Relaxed structures: Fm-3m TmN(100) on Fd-3m Si(100)

5 cells of TmN(100) on 4 of Si(100), with [031] along [011]; the film is strained by +1.7% and +1.7% in the plane and −0.5% along its normal. The learned potential PET-MAD placed the film on the substrate, for up to three pairs of terminations. DFT then relaxed up to 6 Å on each side of the interface, with the rest of the substrate held and the rest of the film rigid, and the same atoms of each slab alone.

The interface (8 H, 50 N, 68 Si and 50 Tm atoms), relaxed in r2SCAN+rVV10:
176
Lattice="7.6806 0 0 0 7.6806 0 0 0 60.48" pbc="T T F"
H 1.923 1.66 6.773
H 5.763 1.66 6.773
H 1.923 5.5 6.773
H 5.763 5.5 6.773
H 1.915 3.691 7.923
H 5.755 3.691 7.923
H 1.915 7.531 7.923
H 5.755 7.531 7.923
Si 1.92 2.223 8.147
Si 5.76 2.223 8.147
Si 1.92 6.063 8.147
Si 5.76 6.063 8.147
Si 3.839 1.895 9.438
Si 7.679 1.895 9.438
Si 3.839 5.736 9.438
Si 7.679 5.736 9.438
Si 0 3.818 10.795
Si 3.841 3.818 10.795
Si 0 7.658 10.795
Si 3.841 7.658 10.795
Si 1.92 0.002 12.151
Si 5.76 0.002 12.151
Si 1.92 3.842 12.151
Si 5.76 3.842 12.151
Si 1.92 1.92 13.505
Si 5.76 1.92 13.505
Si 1.92 5.76 13.505
Si 5.76 5.76 13.505
Si 0 1.92 14.863
Si 3.84 1.92 14.863
Si 0 5.76 14.863
Si 3.84 5.76 14.863
Si 0 0 16.221
Si 3.84 0 16.221
Si 0 3.84 16.221
Si 3.84 3.84 16.221
Si 1.92 0 17.578
Si 5.76 0 17.578
Si 1.92 3.84 17.578
Si 5.76 3.84 17.578
Si 1.92 1.92 18.936
Si 5.76 1.92 18.936
Si 1.92 5.76 18.936
Si 5.76 5.76 18.936
Si 0 1.92 20.294
Si 3.84 1.92 20.294
Si 0 5.76 20.294
Si 3.84 5.76 20.294
Si 0 0 21.652
Si 3.84 0 21.652
Si 0 3.84 21.652
Si 3.84 3.84 21.652
Si 1.92 0 23.01
Si 5.76 0 23.01
Si 1.92 3.84 23.01
Si 5.76 3.84 23.01
Si 1.92 1.92 24.367
Si 5.76 1.92 24.367
Si 1.92 5.76 24.367
Si 5.76 5.76 24.367
Si 3.882 1.884 25.686
Si 7.639 5.792 25.687
Si 7.634 1.904 25.794
Si 3.886 5.772 25.794
Si 3.927 3.753 27.056
Si 7.591 3.922 27.057
Si 3.931 0.066 27.162
Si 7.588 7.611 27.162
Si 1.919 3.838 28.206
Si 1.919 7.68 28.322
Si 5.759 3.834 28.62
Si 5.759 7.675 28.78
Si 1.483 1.977 29.472
Si 2.356 5.7 29.468
Si 6.721 2.049 29.976
Si 4.796 5.616 29.975
N 6.508 2.245 31.782
N 5.008 5.414 31.781
Tm 4.028 2.988 31.916
Tm 7.489 4.667 31.916
Tm 5.759 7.669 32.011
Tm 1.202 1.442 32.114
Tm 2.636 6.204 32.116
N 3.476 0.743 32.191
N 1.921 3.834 32.225
N 0.359 6.913 32.191
N 4.261 3.078 34.308
N 7.256 4.576 34.308
Tm 3.486 0.752 34.419
N 1.113 1.535 34.427
Tm 6.525 2.317 34.365
Tm 1.918 3.826 34.408
Tm 4.992 5.338 34.366
N 2.723 6.121 34.429
Tm 0.351 6.901 34.419
N 5.758 7.667 34.352
N 3.454 0.755 36.756
Tm 1.15 1.523 36.756
N 6.527 2.291 36.756
Tm 4.222 3.059 36.756
N 1.918 3.827 36.756
Tm 7.295 4.595 36.756
N 4.99 5.363 36.756
Tm 2.686 6.131 36.756
N 0.382 6.899 36.756
Tm 5.758 7.667 36.756
Tm 3.454 0.755 39.134
N 1.15 1.523 39.134
Tm 6.527 2.291 39.134
N 4.222 3.059 39.134
Tm 1.918 3.827 39.134
N 7.295 4.595 39.134
Tm 4.99 5.363 39.134
N 2.686 6.131 39.134
Tm 0.382 6.899 39.134
N 5.758 7.667 39.134
N 3.454 0.755 41.511
Tm 1.15 1.523 41.511
N 6.527 2.291 41.511
Tm 4.222 3.059 41.511
N 1.918 3.827 41.511
Tm 7.295 4.595 41.511
N 4.99 5.363 41.511
Tm 2.686 6.131 41.511
N 0.382 6.899 41.511
Tm 5.758 7.667 41.511
Tm 3.454 0.755 43.888
N 1.15 1.523 43.888
Tm 6.527 2.291 43.888
N 4.222 3.059 43.888
Tm 1.918 3.827 43.888
N 7.295 4.595 43.888
Tm 4.99 5.363 43.888
N 2.686 6.131 43.888
Tm 0.382 6.899 43.888
N 5.758 7.667 43.888
N 3.454 0.755 46.265
Tm 1.15 1.523 46.265
N 6.527 2.291 46.265
Tm 4.222 3.059 46.265
N 1.918 3.827 46.265
Tm 7.295 4.595 46.265
N 4.99 5.363 46.265
Tm 2.686 6.131 46.265
N 0.382 6.899 46.265
Tm 5.758 7.667 46.265
Tm 3.454 0.755 48.643
N 1.15 1.523 48.643
Tm 6.527 2.291 48.643
N 4.222 3.059 48.643
Tm 1.918 3.827 48.643
N 7.295 4.595 48.643
Tm 4.99 5.363 48.643
N 2.686 6.131 48.643
Tm 0.382 6.899 48.643
N 5.758 7.667 48.643
N 3.452 0.754 51.137
Tm 1.151 1.521 51.116
N 6.525 2.29 51.137
Tm 4.223 3.057 51.116
N 1.916 3.826 51.137
Tm 7.296 4.593 51.116
N 4.988 5.362 51.137
Tm 2.687 6.129 51.116
N 0.38 6.899 51.137
Tm 5.76 7.665 51.116
Tm 3.454 0.751 53.509
N 1.148 1.519 53.468
Tm 6.526 2.287 53.509
N 4.22 3.055 53.468
Tm 1.918 3.823 53.509
N 7.292 4.591 53.468
Tm 4.99 5.359 53.509
N 2.684 6.128 53.468
Tm 0.381 6.895 53.509
N 5.756 7.664 53.468

The strained slab of Fm-3m TmN(100) alone (50 N and 50 Tm atoms), relaxed in r2SCAN+rVV10:
100
Lattice="7.6806 0 0 0 7.6806 0 0 0 35.84" pbc="T T F"
N 3.454 0.751 7.325
Tm 1.151 1.518 7.298
N 6.527 2.287 7.325
Tm 4.223 3.054 7.298
N 1.918 3.823 7.325
Tm 7.295 4.59 7.298
N 4.99 5.359 7.325
Tm 2.687 6.126 7.298
N 0.382 6.895 7.325
Tm 5.759 7.663 7.298
Tm 3.455 0.75 9.602
N 1.151 1.519 9.586
Tm 6.527 2.286 9.602
N 4.223 3.055 9.586
Tm 1.919 3.822 9.602
N 7.295 4.591 9.586
Tm 4.991 5.358 9.602
N 2.687 6.127 9.586
Tm 0.383 6.895 9.602
N 5.759 7.663 9.586
N 3.455 0.751 11.976
Tm 1.151 1.519 11.976
N 6.527 2.287 11.976
Tm 4.223 3.055 11.976
N 1.919 3.823 11.976
Tm 7.295 4.591 11.976
N 4.991 5.359 11.976
Tm 2.687 6.127 11.976
N 0.383 6.895 11.976
Tm 5.759 7.663 11.976
Tm 3.455 0.751 14.353
N 1.151 1.519 14.353
Tm 6.527 2.287 14.353
N 4.223 3.055 14.353
Tm 1.919 3.823 14.353
N 7.295 4.591 14.353
Tm 4.991 5.359 14.353
N 2.687 6.127 14.353
Tm 0.383 6.895 14.353
N 5.759 7.663 14.353
N 3.455 0.751 16.73
Tm 1.151 1.519 16.73
N 6.527 2.287 16.73
Tm 4.223 3.055 16.73
N 1.919 3.823 16.73
Tm 7.295 4.591 16.73
N 4.991 5.359 16.73
Tm 2.687 6.127 16.73
N 0.383 6.895 16.73
Tm 5.759 7.663 16.73
Tm 3.455 0.751 19.108
N 1.151 1.519 19.108
Tm 6.527 2.287 19.108
N 4.223 3.055 19.108
Tm 1.919 3.823 19.108
N 7.295 4.591 19.108
Tm 4.991 5.359 19.108
N 2.687 6.127 19.108
Tm 0.383 6.895 19.108
N 5.759 7.663 19.108
N 3.455 0.751 21.485
Tm 1.151 1.519 21.485
N 6.527 2.287 21.485
Tm 4.223 3.055 21.485
N 1.919 3.823 21.485
Tm 7.295 4.591 21.485
N 4.991 5.359 21.485
Tm 2.687 6.127 21.485
N 0.383 6.895 21.485
Tm 5.759 7.663 21.485
Tm 3.455 0.751 23.862
N 1.151 1.519 23.862
Tm 6.527 2.287 23.862
N 4.223 3.055 23.862
Tm 1.919 3.823 23.862
N 7.295 4.591 23.862
Tm 4.991 5.359 23.862
N 2.687 6.127 23.862
Tm 0.383 6.895 23.862
N 5.759 7.663 23.862
Tm 1.152 1.517 26.336
Tm 4.224 3.053 26.336
Tm 7.296 4.589 26.336
Tm 2.688 6.125 26.336
Tm 5.76 7.661 26.336
N 3.453 0.75 26.357
N 6.525 2.286 26.357
N 1.917 3.822 26.357
N 4.989 5.358 26.357
N 0.381 6.894 26.357
Tm 3.454 0.746 28.728
N 1.148 1.515 28.688
Tm 6.526 2.282 28.728
N 4.22 3.051 28.688
Tm 1.918 3.818 28.728
N 7.293 4.587 28.688
Tm 4.99 5.355 28.728
N 2.684 6.123 28.688
Tm 0.382 6.891 28.728
N 5.756 7.659 28.688
